Relaxed structures from a DFT study of Ir (Fm-3m); under a constant hydrostatic pressure of 8 GPa, in tension along [111]

They can include metastable forms, forms that only their symmetry keeps from distorting, and reference structures, such as a clean host or a free molecule. Many lattices were held, and may come from another functional.

The crystal (Ir), relaxed in r2SCAN with its tensile strain held at 1% and its other strains free, under a hydrostatic pressure of 8 GPa:
{"group": "R-3m", "cell": {"a": 2.694, "c": 6.679}, "sites": [["Ir", "3a", 0, 0, 0]]}

The crystal (Ir), relaxed in r2SCAN with its tensile strain held at 2.5% and its other strains free, under a hydrostatic pressure of 8 GPa:
{"group": "R-3m", "cell": {"a": 2.686, "c": 6.778}, "sites": [["Ir", "3a", 0, 0, 0]]}

The crystal (Ir), relaxed in r2SCAN with its tensile strain held at 5% and its other strains free, under a hydrostatic pressure of 8 GPa:
{"group": "R-3m", "cell": {"a": 2.675, "c": 6.944}, "sites": [["Ir", "3a", 0, 0, 0]]}

The crystal (Ir), relaxed in r2SCAN with its tensile strain held at 7.5% and its other strains free, under a hydrostatic pressure of 8 GPa:
{"group": "R-3m", "cell": {"a": 2.666, "c": 7.109}, "sites": [["Ir", "3a", 0, 0, 0]]}

The crystal (Ir), relaxed in r2SCAN with its tensile strain held at 10% and its other strains free, under a hydrostatic pressure of 8 GPa:
{"group": "R-3m", "cell": {"a": 2.657, "c": 7.274}, "sites": [["Ir", "3a", 0, 0, 0]]}

The crystal (Ir), relaxed in r2SCAN with its tensile strain held at 12.5% and its other strains free, under a hydrostatic pressure of 8 GPa:
{"group": "R-3m", "cell": {"a": 2.648, "c": 7.439}, "sites": [["Ir", "3a", 0, 0, 0]]}

The crystal (Ir), relaxed in r2SCAN with its tensile strain held at 15% and its other strains free, under a hydrostatic pressure of 8 GPa:
{"group": "R-3m", "cell": {"a": 2.638, "c": 7.605}, "sites": [["Ir", "3a", 0, 0, 0]]}

The crystal (Ir), relaxed in r2SCAN with its tensile strain held at 20% and its other strains free, under a hydrostatic pressure of 8 GPa:
{"group": "R-3m", "cell": {"a": 2.621, "c": 7.935}, "sites": [["Ir", "3a", 0, 0, 0]]}

The crystal (Ir), relaxed in r2SCAN with its tensile strain held at 22.5% and its other strains free, under a hydrostatic pressure of 8 GPa:
{"group": "R-3m", "cell": {"a": 2.613, "c": 8.101}, "sites": [["Ir", "3a", 0, 0, 0]]}

The crystal (Ir), relaxed in r2SCAN with its tensile strain held at 17.5% and its other strains free, under a hydrostatic pressure of 8 GPa:
{"group": "R-3m", "cell": {"a": 2.629, "c": 7.77}, "sites": [["Ir", "3a", 0, 0, 0]]}

The crystal (Ir), relaxed in PBEsol with its tensile strain held at 1% and its other strains free, under a hydrostatic pressure of 8 GPa:
{"group": "R-3m", "cell": {"a": 2.685, "c": 6.656}, "sites": [["Ir", "3a", 0, 0, 0]]}

The crystal (Ir), relaxed in PBEsol with its tensile strain held at 2.5% and its other strains free, under a hydrostatic pressure of 8 GPa:
{"group": "R-3m", "cell": {"a": 2.677, "c": 6.755}, "sites": [["Ir", "3a", 0, 0, 0]]}

The crystal (Ir), relaxed in PBEsol with its tensile strain held at 5% and its other strains free, under a hydrostatic pressure of 8 GPa:
{"group": "R-3m", "cell": {"a": 2.666, "c": 6.919}, "sites": [["Ir", "3a", 0, 0, 0]]}

The crystal (Ir), relaxed in PBEsol with its tensile strain held at 7.5% and its other strains free, under a hydrostatic pressure of 8 GPa:
{"group": "R-3m", "cell": {"a": 2.657, "c": 7.084}, "sites": [["Ir", "3a", 0, 0, 0]]}

The crystal (Ir), relaxed in PBEsol with its tensile strain held at 10% and its other strains free, under a hydrostatic pressure of 8 GPa:
{"group": "R-3m", "cell": {"a": 2.648, "c": 7.249}, "sites": [["Ir", "3a", 0, 0, 0]]}

The crystal (Ir), relaxed in PBEsol with its tensile strain held at 12.5% and its other strains free, under a hydrostatic pressure of 8 GPa:
{"group": "R-3m", "cell": {"a": 2.638, "c": 7.414}, "sites": [["Ir", "3a", 0, 0, 0]]}

The crystal (Ir), relaxed in PBEsol with its tensile strain held at 15% and its other strains free, under a hydrostatic pressure of 8 GPa:
{"group": "R-3m", "cell": {"a": 2.629, "c": 7.578}, "sites": [["Ir", "3a", 0, 0, 0]]}

The crystal (Ir), relaxed in PBEsol with its tensile strain held at 20% and its other strains free, under a hydrostatic pressure of 8 GPa:
{"group": "R-3m", "cell": {"a": 2.612, "c": 7.908}, "sites": [["Ir", "3a", 0, 0, 0]]}

The crystal (Ir), relaxed in PBEsol with its tensile strain held at 22.5% and its other strains free, under a hydrostatic pressure of 8 GPa:
{"group": "R-3m", "cell": {"a": 2.604, "c": 8.073}, "sites": [["Ir", "3a", 0, 0, 0]]}

The crystal (Ir), relaxed in PBEsol with its tensile strain held at 17.5% and its other strains free, under a hydrostatic pressure of 8 GPa:
{"group": "R-3m", "cell": {"a": 2.62, "c": 7.743}, "sites": [["Ir", "3a", 0, 0, 0]]}

The crystal (Ir), relaxed in RPBE with its tensile strain held at 1% and its other strains free, under a hydrostatic pressure of 8 GPa:
{"group": "R-3m", "cell": {"a": 2.721, "c": 6.746}, "sites": [["Ir", "3a", 0, 0, 0]]}

The crystal (Ir), relaxed in RPBE with its tensile strain held at 2.5% and its other strains free, under a hydrostatic pressure of 8 GPa:
{"group": "R-3m", "cell": {"a": 2.714, "c": 6.846}, "sites": [["Ir", "3a", 0, 0, 0]]}

The crystal (Ir), relaxed in RPBE with its tensile strain held at 5% and its other strains free, under a hydrostatic pressure of 8 GPa:
{"group": "R-3m", "cell": {"a": 2.703, "c": 7.013}, "sites": [["Ir", "3a", 0, 0, 0]]}

The crystal (Ir), relaxed in RPBE with its tensile strain held at 7.5% and its other strains free, under a hydrostatic pressure of 8 GPa:
{"group": "R-3m", "cell": {"a": 2.693, "c": 7.18}, "sites": [["Ir", "3a", 0, 0, 0]]}

The crystal (Ir), relaxed in RPBE with its tensile strain held at 10% and its other strains free, under a hydrostatic pressure of 8 GPa:
{"group": "R-3m", "cell": {"a": 2.685, "c": 7.347}, "sites": [["Ir", "3a", 0, 0, 0]]}

The crystal (Ir), relaxed in RPBE with its tensile strain held at 12.5% and its other strains free, under a hydrostatic pressure of 8 GPa:
{"group": "R-3m", "cell": {"a": 2.676, "c": 7.514}, "sites": [["Ir", "3a", 0, 0, 0]]}

The crystal (Ir), relaxed in RPBE with its tensile strain held at 15% and its other strains free, under a hydrostatic pressure of 8 GPa:
{"group": "R-3m", "cell": {"a": 2.665, "c": 7.681}, "sites": [["Ir", "3a", 0, 0, 0]]}

The crystal (Ir), relaxed in RPBE with its tensile strain held at 20% and its other strains free, under a hydrostatic pressure of 8 GPa:
{"group": "R-3m", "cell": {"a": 2.648, "c": 8.015}, "sites": [["Ir", "3a", 0, 0, 0]]}

The crystal (Ir), relaxed in RPBE with its tensile strain held at 22.5% and its other strains free, under a hydrostatic pressure of 8 GPa:
{"group": "R-3m", "cell": {"a": 2.64, "c": 8.182}, "sites": [["Ir", "3a", 0, 0, 0]]}

The crystal (Ir), relaxed in RPBE with its tensile strain held at 17.5% and its other strains free, under a hydrostatic pressure of 8 GPa:
{"group": "R-3m", "cell": {"a": 2.656, "c": 7.848}, "sites": [["Ir", "3a", 0, 0, 0]]}
